Relaxed crystal structures

Pb2AuI7 (P-1), relaxed in r2SCAN+rVV10:
{"group": "P-1", "cell": {"a": 4.53, "b": 7.454, "c": 12.251, "alpha": 76, "beta": 84.22, "gamma": 73.19}, "sites": [["Pb", "2i", 0.3414, 0.2267, 0.6416], ["Au", "1a", 0, 0, 0], ["I", "1b", 0, 0, 0.5], ["I", "2i", 0.0197, 0.8997, 0.8045], ["I", "2i", 0.2366, 0.2904, 0.9049], ["I", "2i", 0.3007, 0.4634, 0.3629]]}

AuI (P42/ncm), relaxed in r2SCAN+rVV10:
{"group": "P4_2/ncm", "origin": 2, "cell": {"a": 4.249, "c": 14.137}, "sites": [["Au", "4d", 0, 0, 0], ["I", "4e", 0.25, 0.25, 0.1528]]}

AgAuI2 (I-42d), relaxed in r2SCAN+rVV10:
{"group": "I-42d", "cell": {"a": 6.453, "c": 12.959}, "sites": [["Au", "4a", 0, 0, 0], ["Ag", "4b", 0, 0, 0.5], ["I", "8d", 0.245, 0.25, 0.125]]}

AuI (Cmme), relaxed in r2SCAN+rVV10:
{"group": "Cmme", "cell": {"a": 6.155, "b": 5.789, "c": 7.219}, "sites": [["Au", "4c", 0, 0, 0], ["I", "4g", 0, 0.25, 0.3048]]}

AuI (Cmme), relaxed in r2SCAN:
{"group": "Cmme", "cell": {"a": 6.409, "b": 5.868, "c": 7.421}, "sites": [["Au", "4c", 0, 0, 0], ["I", "4g", 0, 0.25, 0.2938]]}

HgAu2I4 (C222), relaxed in r2SCAN+rVV10:
{"group": "C222", "cell": {"a": 6.255, "b": 5.865, "c": 13.615}, "sites": [["Au", "4e", 0.2509, 0, 0], ["Hg", "2d", 0, 0, 0.5], ["I", "4k", 0.25, 0.25, 0.1599], ["I", "4k", 0.25, 0.25, 0.634]]}

CuAuI2 (C2/m), relaxed in r2SCAN+rVV10:
{"group": "C2/m", "cell": {"a": 5.496, "b": 6.149, "c": 7.195, "beta": 91.54}, "sites": [["Au", "2a", 0, 0, 0], ["Cu", "2b", 0, 0.5, 0], ["I", "4i", 0.7341, 0, 0.2966]]}

AuI (I41/amd), relaxed in r2SCAN+rVV10:
{"group": "I4_1/amd", "origin": 2, "cell": {"a": 7.391, "c": 9.994}, "sites": [["Au", "8c", 0, 0, 0], ["I", "8e", 0, 0.25, 0.1778]]}
